Relaxed point defects in ZnAsSr2CaGaO4 (P21/m)

Each is one defect in a periodic cell, named by the atoms that it adds and removes. Nearby atoms may have rearranged, and its site needn't be the most stable one. Unless it was free, the lattice is the bulk crystal's, which may come from another functional.

Zn in place of one O atom (As10Ca10Ga10O39Sr20Zn11, charge +2), loosely relaxed in r2SCAN:
100
Lattice="-3.8828 -7.7311 -0.0139 7.7657 -3.8655 0.0278 -0.0341 -3.8655 20.9814" pbc="T T T"
Zn -0.979 -2.896 -0.003
As -2.926 -6.767 1.56
As 0.957 -6.761 1.57
As 4.836 -6.765 1.589
As 0.962 -2.902 1.574
As 4.842 -2.906 1.584
Sr -0.982 -8.705 3.216
Sr 2.897 -8.698 3.226
Sr -0.99 -4.831 3.213
Sr 2.892 -4.837 3.239
Sr 6.782 -4.837 3.252
O 2.902 -10.634 4.906
O -2.931 -8.707 4.852
O 0.958 -8.704 4.87
O 4.826 -8.697 4.905
O -0.992 -6.766 4.852
O 2.885 -6.767 4.919
O 0.947 -4.835 4.884
O 4.836 -4.838 4.888
O -0.998 -2.906 4.887
O 2.896 -2.907 4.902
Ga 0.951 -10.642 5.202
Ga -2.921 -6.784 5.195
Ga 0.933 -6.767 5.213
Ga 4.832 -6.756 5.232
Ga 0.953 -2.9 5.21
Sr -0.98 -8.723 6.832
Sr 2.89 -8.703 6.759
Sr 2.89 -4.851 6.843
Sr -1.016 -4.806 6.774
Sr 6.778 -4.841 6.886
O 0.97 -10.626 7.092
O 4.872 -10.641 7.118
O 0.894 -6.79 7.11
O 4.811 -6.77 7.14
O 0.921 -2.895 7.096
Ca 4.776 -10.692 9.314
Ca 1.258 -10.46 9.275
Ca 4.647 -7.115 9.332
Ca 0.7 -6.456 9.299
O 2.485 -4.963 9.347
Ca 1.159 -2.967 9.294
O 2.964 -12.148 9.433
O -1.042 -8.913 9.396
O 3.098 -8.884 9.446
O -1.061 -4.751 9.406
Ca 2.388 -12.42 11.597
O 1.078 -10.517 11.632
Ca -0.973 -9.47 11.601
O 4.869 -6.549 11.585
Ca 2.694 -5.069 11.61
Ca -0.977 -4.061 11.605
O 1.131 -3.156 11.643
Ca 2.514 -8.6 11.659
O 0.994 -6.821 11.66
Zn -1.007 -6.78 11.797
O 2.895 -12.525 13.829
O -0.966 -8.751 13.807
O -0.999 -4.766 13.799
O 2.912 -8.695 13.874
O 2.89 -4.853 13.88
Sr -2.922 -10.636 14.187
Sr 0.955 -10.635 14.236
Sr 4.769 -6.743 14.2
Sr 4.806 -10.623 14.29
Sr 0.958 -6.754 14.274
Ga 2.878 -12.57 15.744
Ga -0.999 -8.704 15.726
Ga 6.759 -8.671 15.748
Ga 2.882 -8.691 15.793
Ga 2.881 -4.824 15.784
O -1.008 -6.758 16.022
O 0.942 -12.56 16.074
O 4.827 -12.552 16.064
O -1.005 -10.627 16.092
O 2.885 -10.63 16.096
O 0.936 -8.693 16.078
O 4.828 -8.696 16.087
O 2.875 -6.761 16.117
O 6.761 -6.753 16.096
O 0.927 -4.829 16.073
Sr -2.954 -10.625 17.757
Sr 0.934 -10.631 17.783
Sr 4.827 -10.631 17.795
Sr 0.922 -6.757 17.786
Sr 4.824 -6.76 17.792
As -1.012 -12.563 19.375
As 2.873 -12.561 19.392
As -1.015 -8.694 19.379
As 2.873 -8.699 19.382
As 6.755 -8.697 19.406
Zn 2.872 -14.495 20.983
Zn 0.926 -12.563 20.978
Zn 4.807 -12.564 20.991
Zn -1.016 -10.632 20.97
Zn 2.865 -10.629 20.983
Zn 0.929 -8.694 20.97
Zn 4.806 -8.703 20.983
Zn 2.873 -6.77 20.979
Zn 0.927 -4.835 20.976

Zn in place of one O atom (As10Ca10Ga10O39Sr20Zn11, charge -2), loosely relaxed in r2SCAN:
100
Lattice="-3.8828 -7.7311 -0.0139 7.7657 -3.8655 0.0278 -0.0341 -3.8655 20.9814" pbc="T T T"
Zn 0.856 -4.846 0.016
Zn 0.946 -0.921 0.043
Zn 2.92 -10.71 0.114
Zn 2.886 -6.782 0.148
Zn -0.984 -6.641 0.071
Zn 4.923 -4.818 0.061
Zn 2.925 -2.874 0.14
Zn 0.964 -8.693 0.202
As 4.876 -6.783 1.63
As 0.936 -2.903 1.618
As -2.918 -6.76 1.713
As 0.949 -6.734 1.731
As 4.85 -2.933 1.737
Sr -0.99 -4.826 3.239
Sr -0.994 -8.699 3.252
Sr 2.907 -8.704 3.268
Sr 2.897 -4.839 3.26
Sr 6.787 -4.847 3.273
O 2.886 -10.638 4.917
O -2.928 -8.722 4.894
O 0.953 -8.704 4.911
O 4.835 -8.684 4.915
O -0.99 -6.767 4.898
O 2.899 -6.765 4.916
O 0.951 -4.831 4.877
O 4.837 -4.841 4.894
O -0.992 -2.904 4.893
O 2.885 -2.909 4.914
Ga 0.944 -10.636 5.209
Ga 4.83 -10.637 5.203
Ga 0.953 -6.768 5.204
Ga 4.837 -6.762 5.239
Ga 0.946 -2.912 5.227
Sr -0.989 -8.699 6.813
Sr 2.896 -8.7 6.826
Sr -0.991 -4.846 6.817
Sr 2.893 -4.837 6.844
Sr 6.781 -4.832 6.852
O 0.921 -10.649 7.099
O 4.811 -10.635 7.104
O 0.931 -6.752 7.098
O 4.817 -6.756 7.122
O 0.917 -2.922 7.112
O 2.654 -12.576 9.308
Ca 1.157 -10.616 9.327
O -1.226 -8.707 9.287
O 2.643 -8.677 9.294
Ca 5.025 -6.79 9.345
Ca 1.138 -6.743 9.335
O -1.233 -4.863 9.292
O 2.646 -4.83 9.312
Ca 1.146 -2.903 9.338
Ca 5.024 -10.647 9.352
Ca 2.673 -12.568 11.58
O 1.235 -10.606 11.576
O 5.107 -10.646 11.634
Ca -1.187 -8.715 11.567
Ca 2.735 -8.666 11.568
O 5.037 -6.793 11.593
O 1.189 -6.737 11.616
Ca -1.155 -4.859 11.573
Ca 2.707 -4.839 11.587
O 1.192 -2.917 11.595
O 2.804 -12.585 13.802
O -0.959 -8.838 13.761
O 2.929 -8.693 13.786
O 3.067 -4.819 13.79
O -0.938 -4.722 13.785
Sr 0.97 -10.594 14.047
Sr 4.787 -10.658 14.138
Sr -2.93 -10.63 14.073
Sr 4.846 -6.808 14.074
Sr 1.002 -6.741 14.132
Ga 2.802 -12.577 15.692
Ga -1.009 -8.746 15.683
Ga 2.903 -8.691 15.688
Ga -0.945 -4.798 15.717
Ga 3.006 -4.813 15.676
O 4.632 -12.603 16.05
O 2.76 -10.65 16.024
O -0.913 -10.597 16.036
O 3.035 -6.734 16.031
O 1.167 -4.782 16.015
O 4.713 -8.837 16.111
O 1.09 -8.549 16.091
O 6.71 -6.805 16.07
O 0.961 -12.561 16.207
Zn -0.993 -6.789 16.773
Sr -2.929 -10.618 17.666
Sr 0.9 -10.54 17.71
Sr 4.883 -6.839 17.728
Sr 4.398 -10.669 17.936
Sr 1.376 -6.679 17.916
As -1.012 -8.541 19.226
As 6.784 -8.736 19.371
As 2.808 -12.612 19.565
As -0.921 -12.485 19.551
As 2.871 -8.689 19.568
Zn 4.876 -12.598 20.991
Zn -1.003 -6.754 20.954

Zn in place of one O atom (As10Ca10Ga10O39Sr20Zn11, charge -1, atomic moments summing to 0.5 μB), loosely relaxed in r2SCAN:
100
Lattice="-3.8828 -7.7311 -0.0139 7.7657 -3.8655 0.0278 -0.0341 -3.8655 20.9814" pbc="T T T"
Zn -0.974 -2.893 0.021
Zn 0.963 -0.945 0.048
Zn 2.912 -10.689 0.103
Zn 0.968 -8.694 0.143
Zn 4.859 -8.719 0.053
Zn 2.898 -6.787 0.118
Zn -0.975 -6.693 0.088
Zn 0.926 -4.83 0.076
Zn 4.893 -4.827 0.088
Zn 2.918 -2.869 0.117
As 0.954 -2.888 1.648
As -2.921 -6.764 1.675
As 4.855 -6.775 1.659
As 0.962 -6.747 1.696
As 4.843 -2.91 1.709
Sr -0.992 -8.696 3.258
Sr 2.904 -8.698 3.269
Sr -0.987 -4.829 3.251
Sr 2.898 -4.833 3.266
Sr 6.782 -4.836 3.279
O 2.891 -10.632 4.903
O -2.931 -8.704 4.873
O 0.953 -8.697 4.885
O 4.837 -8.695 4.899
O -0.993 -6.765 4.891
O 2.893 -6.764 4.905
O 0.952 -4.833 4.876
O 4.837 -4.833 4.891
O -0.992 -2.9 4.883
O 2.888 -2.902 4.905
Ga 0.949 -10.63 5.214
Ga 4.83 -10.633 5.229
Ga 0.95 -6.766 5.216
Ga 4.835 -6.763 5.233
Ga 0.948 -2.905 5.221
Sr -0.989 -8.7 6.83
Sr 2.895 -8.694 6.844
Sr -0.988 -4.839 6.829
Sr 2.895 -4.833 6.849
Sr 6.778 -4.833 6.864
O 0.927 -10.632 7.094
O 4.81 -10.634 7.115
O 0.927 -6.761 7.099
O 4.815 -6.765 7.111
O 0.922 -2.906 7.101
O 2.638 -12.581 9.302
Ca 1.147 -10.611 9.331
O -1.229 -8.706 9.29
O 2.644 -8.676 9.293
Ca 5.017 -6.796 9.346
Ca 1.132 -6.74 9.343
O -1.223 -4.865 9.29
O 2.637 -4.826 9.303
Ca 1.135 -2.901 9.342
Ca 5.026 -10.649 9.366
Ca 2.672 -12.574 11.57
O 1.223 -10.605 11.579
O 5.112 -10.645 11.64
Ca -1.178 -8.718 11.568
Ca 2.735 -8.666 11.559
O 5.045 -6.797 11.594
O 1.193 -6.735 11.62
Ca -1.15 -4.854 11.569
Ca 2.714 -4.831 11.576
O 1.198 -2.916 11.6
O 2.811 -12.57 13.8
O -0.967 -8.83 13.784
O 2.926 -8.695 13.787
O 3.055 -4.829 13.793
O -0.935 -4.713 13.79
Sr 0.972 -10.602 14.041
Sr 4.78 -10.654 14.112
Sr -2.931 -10.625 14.056
Sr 4.839 -6.798 14.063
Sr 1.009 -6.741 14.107
Ga 2.808 -12.562 15.688
Ga -1.007 -8.794 15.697
Ga 2.904 -8.693 15.687
Ga 3.002 -4.825 15.678
Ga -0.941 -4.741 15.708
O 1.161 -4.785 16.02
O 4.642 -12.599 16.054
O -0.917 -10.62 16.06
O 2.774 -10.645 16.053
O 4.721 -8.827 16.104
O 1.085 -8.562 16.088
O 6.715 -6.777 16.084
O 3.022 -6.741 16.057
O 0.962 -12.561 16.195
Zn -0.99 -6.772 16.606
Sr -2.931 -10.625 17.66
Sr 0.911 -10.551 17.711
Sr 4.876 -6.838 17.725
Sr 4.46 -10.68 17.922
Sr 1.32 -6.699 17.903
As -1.009 -8.653 19.403
As 6.776 -8.729 19.432
As 2.816 -12.613 19.524
As -0.936 -12.499 19.513
As 2.88 -8.692 19.55

Zn in place of one As atom (As9Ca10Ga10O40Sr20Zn11, charge +1), loosely relaxed in r2SCAN:
100
Lattice="-3.8828 -7.7311 -0.0139 7.7657 -3.8655 0.0278 -0.0341 -3.8655 20.9814" pbc="T T T"
Zn 0.972 -8.693 0.004
Zn -0.964 -2.896 -0.002
As 4.813 -6.923 1.573
As 0.791 -6.728 1.552
As 5.024 -2.935 1.567
As 1.011 -2.742 1.556
Zn -2.919 -6.766 1.782
Sr 2.902 -4.835 3.299
Sr -0.963 -8.699 3.36
Sr 2.883 -8.698 3.375
Sr 6.785 -4.853 3.387
Sr -0.986 -4.813 3.36
O -2.913 -8.732 4.923
O 0.956 -8.699 4.934
O -0.96 -6.754 4.94
O 2.878 -6.751 4.895
O 0.968 -4.821 4.876
O 4.824 -4.845 4.891
O -0.992 -2.9 4.936
O 2.906 -2.916 4.893
O 2.863 -10.645 4.958
O 4.824 -8.668 4.955
Ga 4.834 -10.634 5.211
Ga 0.94 -10.643 5.293
Ga 0.96 -6.753 5.292
Ga 4.82 -6.753 5.309
Ga 0.963 -2.915 5.291
Sr -0.997 -8.678 6.91
Sr 2.908 -8.718 6.921
Sr -1.007 -4.843 6.912
Sr 2.895 -4.833 6.941
Sr 6.806 -4.824 6.933
O 4.818 -10.632 7.12
O 0.902 -10.656 7.157
O 0.95 -6.742 7.156
O 4.785 -6.74 7.173
O 0.95 -2.925 7.155
O -1.245 -8.682 9.343
O -1.269 -4.835 9.34
O 2.666 -12.563 9.354
Ca 1.14 -10.644 9.404
Ca 4.981 -10.63 9.406
O 2.643 -8.726 9.353
Ca 1.158 -6.771 9.403
Ca 5.019 -6.756 9.422
O 2.664 -4.83 9.372
Ca 1.139 -2.884 9.407
Ca 2.742 -12.553 11.619
Ca -1.186 -8.692 11.603
Ca 2.727 -8.721 11.614
Ca -1.188 -4.829 11.598
Ca 2.712 -4.84 11.628
O 1.205 -10.64 11.67
O 5.072 -10.622 11.68
O 1.2 -6.78 11.666
O 5.1 -6.747 11.685
O 1.209 -2.895 11.67
O 2.924 -12.563 13.879
O -0.969 -8.693 13.862
O 2.923 -8.699 13.869
O -0.959 -4.834 13.856
O 2.921 -4.833 13.882
Sr -2.93 -10.629 14.085
Sr 0.949 -10.631 14.101
Sr 4.832 -10.631 14.115
Sr 0.953 -6.766 14.097
Sr 4.837 -6.763 14.112
Ga 2.897 -12.559 15.747
Ga -0.99 -8.695 15.73
Ga 2.899 -8.697 15.734
Ga -0.983 -4.834 15.724
Ga 2.899 -4.835 15.748
O 0.957 -12.563 16.097
O 4.835 -12.562 16.118
O -0.993 -10.628 16.106
O 2.891 -10.625 16.116
O 0.956 -8.696 16.088
O 4.84 -8.699 16.104
O -0.989 -6.764 16.101
O 2.898 -6.769 16.117
O 6.78 -6.767 16.131
O 0.958 -4.833 16.1
Sr -2.935 -10.63 17.669
Sr 0.942 -10.618 17.678
Sr 4.824 -10.627 17.693
Sr 0.957 -6.766 17.678
Sr 4.839 -6.777 17.692
As -0.968 -12.584 19.355
As 2.855 -12.539 19.374
As -0.991 -8.66 19.351
As 2.886 -8.7 19.425
As 6.766 -8.731 19.381
Zn -1.104 -10.62 20.837
Zn 2.98 -14.503 20.856
Zn 4.815 -12.652 20.88
Zn 0.947 -4.738 20.869
Zn 2.842 -10.638 20.984
Zn 0.932 -8.66 20.97
Zn 4.831 -8.738 20.986
Zn 2.921 -6.753 20.974

Zn in place of one As atom (As9Ca10Ga10O40Sr20Zn11, charge -1), relaxed in r2SCAN:
100
Lattice="-3.8828 -7.7311 -0.0139 7.7657 -3.8655 0.0278 -0.0341 -3.8655 20.9814" pbc="T T T"
Zn 3.001 -10.642 0.197
Zn -1.05 -6.751 0.188
As 4.879 -6.892 1.541
As 0.938 -2.771 1.527
As 1.053 -6.732 1.563
As 4.768 -2.936 1.57
Zn -2.918 -6.77 1.819
Sr -0.958 -8.681 3.266
Sr 2.881 -8.722 3.279
Sr -0.954 -4.835 3.264
Sr 2.903 -4.834 3.255
Sr 6.759 -4.833 3.291
O -2.919 -8.748 4.893
O 0.958 -8.702 4.914
O 4.834 -8.651 4.921
O -0.928 -6.757 4.929
O 2.888 -6.765 4.899
O 0.975 -4.823 4.879
O 4.821 -4.845 4.891
O -0.989 -2.901 4.921
O 2.901 -2.906 4.901
O 2.836 -10.644 4.95
Ga -2.927 -6.766 5.027
Ga 0.927 -10.637 5.267
Ga 0.977 -6.764 5.261
Ga 4.832 -6.753 5.271
Ga 0.957 -2.915 5.259
Sr -1.012 -8.665 6.835
Sr 2.923 -8.731 6.845
Sr -1.017 -4.861 6.837
Sr 2.895 -4.835 6.891
Sr 6.813 -4.812 6.855
O 4.824 -10.633 7.039
O 0.895 -10.655 7.147
O 0.964 -6.752 7.143
O 0.945 -2.924 7.141
O 4.794 -6.742 7.153
O 2.699 -12.549 9.347
Ca 4.992 -10.626 9.336
O -1.258 -8.683 9.33
O 2.659 -8.744 9.346
O -1.278 -4.83 9.329
Ca 1.149 -10.653 9.371
Ca 1.158 -6.791 9.37
Ca 5.048 -6.743 9.379
O 2.658 -4.845 9.366
Ca 1.15 -2.886 9.37
Ca 2.727 -12.563 11.623
O 5.044 -10.629 11.649
Ca -1.184 -8.676 11.598
Ca 2.715 -8.73 11.62
O 1.208 -6.777 11.649
Ca -1.2 -4.849 11.596
Ca 2.71 -4.831 11.623
O 1.213 -10.645 11.654
O 5.1 -6.765 11.664
O 1.209 -2.88 11.654
O 2.931 -12.565 13.878
O -0.974 -8.694 13.862
O 2.922 -8.701 13.871
O -0.969 -4.842 13.859
O 2.911 -4.835 13.876
Sr -2.93 -10.634 14.114
Sr 0.951 -10.633 14.122
Sr 4.836 -10.633 14.141
Sr 0.951 -6.771 14.12
Sr 4.84 -6.765 14.135
Ga -0.99 -4.836 15.75
Ga 2.9 -12.564 15.764
Ga -0.984 -8.701 15.753
Ga 2.899 -8.699 15.756
Ga 2.895 -4.836 15.762
O 0.956 -12.565 16.067
O 4.84 -12.566 16.106
O -0.99 -10.634 16.091
O 2.896 -10.633 16.106
O 0.96 -8.7 16.071
O 4.834 -8.701 16.091
O -0.99 -6.768 16.096
O 2.892 -6.766 16.105
O 6.777 -6.767 16.117
O 0.952 -4.834 16.084
Sr -2.934 -10.634 17.731
Sr 0.945 -10.641 17.734
Sr 0.952 -6.759 17.738
Sr 4.835 -6.758 17.749
Sr 4.829 -10.641 17.756
As 2.879 -12.596 19.398
As -0.989 -12.535 19.384
As -0.973 -8.728 19.355
As 2.883 -8.702 19.373
As 6.75 -8.67 19.378
Zn 2.926 -10.653 20.949
Zn -1 -6.762 20.9
Zn 2.835 -6.75 20.946
Zn 0.92 -4.672 20.943
Zn 4.847 -12.719 20.959
Zn 0.938 -12.562 20.976
Zn 0.939 -8.694 20.951
Zn 4.825 -8.701 20.953

Zn in place of one As atom (As9Ca10Ga10O40Sr20Zn11, charge -3), loosely relaxed in r2SCAN:
100
Lattice="-3.8828 -7.7311 -0.0139 7.7657 -3.8655 0.0278 -0.0341 -3.8655 20.9814" pbc="T T T"
Zn 3.053 -10.599 0.245
Zn -1.106 -6.789 0.236
Zn 4.877 -8.81 0.276
Zn 0.95 -0.853 0.265
As 1.02 -6.794 1.552
As 4.88 -6.668 1.571
As 0.938 -2.997 1.565
As 4.795 -2.872 1.566
Zn -2.917 -6.763 1.872
Sr -0.973 -8.714 3.213
Sr 2.891 -8.681 3.228
Sr -0.978 -4.819 3.218
Sr 2.9 -4.832 3.223
Sr 6.779 -4.843 3.244
O 2.825 -10.637 4.939
O -2.915 -8.768 4.897
O 0.955 -8.698 4.917
O 4.827 -8.624 4.927
Ga -2.928 -6.763 4.885
O -0.921 -6.757 4.918
O 2.881 -6.75 4.914
O 0.964 -4.825 4.886
O 4.827 -4.839 4.896
O -0.99 -2.897 4.939
O 2.903 -2.914 4.911
Ga 0.928 -10.63 5.243
Ga 0.971 -6.765 5.242
Ga 0.953 -2.925 5.243
Ga 4.832 -6.736 5.258
Sr -1.03 -8.652 6.783
Sr 2.935 -8.741 6.794
Sr -1.035 -4.869 6.787
Sr 6.83 -4.791 6.803
Sr 2.891 -4.831 6.859
O 4.827 -10.629 7.004
O 0.899 -10.653 7.141
O 0.957 -6.751 7.141
O 0.952 -2.929 7.142
O 4.788 -6.726 7.155
Ca 4.973 -10.626 9.311
O 2.662 -8.751 9.348
O -1.257 -8.669 9.333
O -1.294 -4.832 9.329
O 2.716 -12.545 9.35
Ca 1.169 -10.652 9.358
Ca 1.186 -6.794 9.358
Ca 5.065 -6.741 9.369
O 2.67 -4.838 9.375
Ca 1.161 -2.868 9.362
Ca 2.738 -12.553 11.642
O 5.034 -10.62 11.647
Ca -1.208 -8.668 11.616
Ca 2.707 -8.739 11.633
O 1.192 -6.785 11.648
Ca -1.225 -4.84 11.608
Ca 2.692 -4.832 11.641
O 1.211 -10.649 11.656
O 5.103 -6.748 11.665
O 1.207 -2.876 11.656
O 2.93 -12.562 13.89
O -0.967 -8.697 13.868
O 2.923 -8.7 13.874
O -0.974 -4.833 13.863
O 2.91 -4.835 13.885
Sr -2.927 -10.629 14.16
Sr 0.953 -10.634 14.17
Sr 4.837 -10.631 14.19
Sr 0.954 -6.768 14.165
Sr 4.844 -6.763 14.179
Ga 2.902 -12.56 15.798
Ga -0.982 -8.7 15.778
Ga 2.899 -8.696 15.778
Ga -0.989 -4.831 15.777
Ga 2.893 -4.838 15.792
O 0.956 -12.564 16.057
O 4.843 -12.562 16.093
O -0.987 -10.634 16.089
O 2.896 -10.627 16.098
O 0.962 -8.701 16.07
O 4.834 -8.697 16.091
O -0.989 -6.766 16.075
O 2.892 -6.768 16.097
O 6.776 -6.764 16.117
O 0.952 -4.835 16.07
Sr -2.934 -10.633 17.789
Sr 0.943 -10.643 17.781
Sr 4.84 -10.637 17.801
Sr 0.941 -6.76 17.782
Sr 4.836 -6.755 17.794
As 2.916 -12.58 19.389
As -1.035 -12.548 19.384
As -1.04 -8.738 19.375
As 2.884 -8.698 19.381
As 6.81 -8.664 19.404
Zn 0.937 -12.567 20.902
Zn 0.901 -8.772 20.933
Zn 4.862 -8.621 20.943
Zn -0.999 -6.764 20.903
Zn 2.942 -10.656 20.955
Zn 2.813 -6.747 20.965

Zn in place of one As atom (As9Ca10Ga10O40Sr20Zn11, charge -2, atomic moments summing to 0.5 μB), relaxed in r2SCAN:
100
Lattice="-3.8828 -7.7311 -0.0139 7.7657 -3.8655 0.0278 -0.0341 -3.8655 20.9814" pbc="T T T"
Zn 4.873 -8.835 0.138
Zn 0.957 -0.833 0.126
Zn 3.02 -10.624 0.218
Zn -1.08 -6.784 0.204
As 1.039 -6.778 1.549
As 0.94 -2.911 1.544
As 4.881 -6.76 1.558
As 4.776 -2.9 1.562
Zn -2.919 -6.767 1.839
Sr -0.971 -8.698 3.227
Sr 2.892 -8.704 3.24
Sr -0.967 -4.829 3.229
Sr 2.902 -4.836 3.228
Sr 6.772 -4.837 3.255
O 2.831 -10.64 4.937
O -2.918 -8.759 4.889
O 0.957 -8.701 4.904
O 4.832 -8.636 4.918
O -0.924 -6.759 4.915
O 2.886 -6.758 4.9
O 0.969 -4.826 4.874
O 4.826 -4.841 4.883
O -0.988 -2.899 4.922
O 2.902 -2.912 4.899
Ga -2.927 -6.764 4.95
Ga 0.928 -10.634 5.244
Ga 0.974 -6.766 5.242
Ga 0.956 -2.922 5.241
Ga 4.833 -6.743 5.255
Sr -1.02 -8.659 6.799
Sr 2.93 -8.737 6.81
Sr -1.025 -4.865 6.805
Sr 6.822 -4.803 6.819
Sr 2.895 -4.834 6.867
O 4.826 -10.632 7.009
O 0.897 -10.655 7.134
O 0.963 -6.752 7.133
O 4.793 -6.732 7.145
O 0.95 -2.929 7.132
O 2.709 -12.547 9.342
Ca 4.978 -10.627 9.317
O -1.262 -8.676 9.325
O 2.665 -8.748 9.344
O -1.292 -4.835 9.324
Ca 1.164 -10.651 9.356
Ca 1.174 -6.795 9.357
Ca 5.061 -6.744 9.366
O 2.668 -4.842 9.366
Ca 1.152 -2.876 9.361
Ca 2.739 -12.559 11.627
O 5.039 -10.622 11.647
Ca -1.194 -8.669 11.601
Ca 2.712 -8.742 11.626
O 1.202 -6.785 11.646
Ca -1.211 -4.841 11.598
Ca 2.698 -4.832 11.629
O 1.214 -10.652 11.652
O 5.102 -6.756 11.662
O 1.212 -2.875 11.654
O 2.931 -12.564 13.885
O -0.972 -8.694 13.865
O 2.923 -8.701 13.876
O -0.972 -4.839 13.863
O 2.912 -4.835 13.882
Sr -2.929 -10.632 14.135
Sr 0.953 -10.634 14.145
Sr 0.954 -6.77 14.14
Sr 4.835 -10.632 14.166
Sr 4.843 -6.763 14.157
Ga 2.901 -12.562 15.783
Ga -0.984 -8.701 15.766
Ga 2.9 -8.698 15.771
Ga -0.988 -4.834 15.765
Ga 2.895 -4.837 15.779
O 0.956 -12.564 16.066
O 4.842 -12.565 16.1
O -0.989 -10.634 16.09
O 2.897 -10.63 16.105
O 0.96 -8.7 16.071
O 4.836 -8.699 16.092
O -0.989 -6.767 16.089
O 2.893 -6.768 16.104
O 6.778 -6.766 16.119
O 0.953 -4.835 16.079
Sr -2.933 -10.634 17.767
Sr 0.942 -10.64 17.765
Sr 4.835 -10.639 17.785
Sr 0.946 -6.762 17.768
Sr 4.837 -6.759 17.78
As 2.905 -12.588 19.39
As -1.018 -12.547 19.377
As -1.011 -8.733 19.366
As 2.882 -8.703 19.369
As 6.783 -8.67 19.393
Zn 0.937 -12.567 20.924
Zn 0.916 -8.745 20.937
Zn 4.841 -8.66 20.947
Zn -1 -6.766 20.904
Zn 2.824 -6.753 20.949
Zn 2.936 -10.655 20.951

Zn in place of one As atom (As9Ca10Ga10O40Sr20Zn11, charge +2, atomic moments summing to 0.4 μB), loosely relaxed in r2SCAN:
100
Lattice="-3.8828 -7.7311 -0.0139 7.7657 -3.8655 0.0278 -0.0341 -3.8655 20.9814" pbc="T T T"
Zn 0.972 -8.696 0.031
Zn 2.874 -6.761 0.013
Zn 4.852 -4.873 0.019
Zn -0.969 -2.895 0.035
Zn 2.959 -2.901 0.013
As 4.811 -6.893 1.607
Zn -2.913 -6.764 1.56
As 0.819 -6.726 1.581
As 4.998 -2.936 1.599
As 1.009 -2.777 1.592
Sr 2.902 -4.835 3.329
Sr -0.952 -8.713 3.359
Sr 2.873 -8.685 3.374
Sr 6.772 -4.862 3.389
Sr -0.971 -4.804 3.362
O 2.889 -10.641 4.909
O -2.917 -8.704 4.877
O 0.956 -8.699 4.917
O 4.828 -8.692 4.907
O -0.986 -6.757 4.893
O 2.881 -6.758 4.901
O 0.962 -4.822 4.883
O 4.831 -4.844 4.898
O -0.99 -2.9 4.92
O 2.906 -2.909 4.898
Ga 0.953 -10.642 5.289
Ga 4.834 -10.633 5.286
Ga 0.948 -6.756 5.285
Ga 4.824 -6.766 5.302
Ga 0.964 -2.899 5.285
Sr -0.983 -8.695 6.927
Sr 2.896 -8.704 6.944
Sr -0.99 -4.829 6.927
Sr 2.897 -4.833 6.94
Sr 6.786 -4.833 6.957
O 0.929 -10.646 7.147
O 0.923 -6.752 7.144
O 0.942 -2.896 7.144
O 4.813 -10.632 7.152
O 4.795 -6.768 7.161
O -1.234 -8.688 9.344
O -1.243 -4.832 9.341
O 2.647 -12.581 9.356
Ca 1.133 -10.643 9.408
Ca 5.006 -10.624 9.423
O 2.631 -8.705 9.354
Ca 1.139 -6.756 9.405
Ca 4.999 -6.765 9.424
O 2.652 -4.828 9.356
Ca 1.141 -2.895 9.405
Ca 2.722 -12.552 11.619
Ca -1.179 -8.702 11.607
Ca 2.732 -8.702 11.615
Ca -1.172 -4.837 11.603
Ca 2.715 -4.839 11.618
O 1.201 -10.623 11.664
O 5.089 -10.63 11.677
O 1.2 -6.772 11.662
O 5.099 -6.758 11.679
O 1.198 -2.9 11.661
O 2.922 -12.566 13.876
O -0.967 -8.695 13.861
O 2.921 -8.697 13.872
O -0.956 -4.834 13.859
O 2.923 -4.831 13.876
Sr -2.929 -10.63 14.071
Sr 0.951 -10.633 14.084
Sr 4.832 -10.629 14.094
Sr 0.952 -6.765 14.084
Sr 4.833 -6.764 14.096
Ga 2.895 -12.56 15.736
Ga -0.991 -8.696 15.722
Ga 2.898 -8.696 15.731
Ga -0.982 -4.834 15.719
Ga 2.899 -4.833 15.736
O 0.956 -12.563 16.11
O 4.834 -12.56 16.124
O -0.992 -10.628 16.113
O 2.891 -10.627 16.123
O 0.954 -8.696 16.099
O 4.841 -8.699 16.114
O -0.99 -6.765 16.114
O 2.897 -6.767 16.125
O 6.78 -6.767 16.139
O 0.96 -4.834 16.109
Sr -2.935 -10.629 17.652
Sr 0.944 -10.62 17.66
Sr 4.825 -10.626 17.677
Sr 0.954 -6.769 17.662
Sr 4.838 -6.774 17.676
As -0.974 -12.582 19.385
As 2.862 -12.542 19.404
As -1.005 -8.659 19.385
As 2.885 -8.698 19.431
As 6.778 -8.732 19.415
Zn -1.018 -10.624 20.837
Zn 2.898 -14.503 20.859
Zn 4.814 -12.573 20.891
Zn 0.953 -4.823 20.878
Zn 0.94 -8.654 20.981
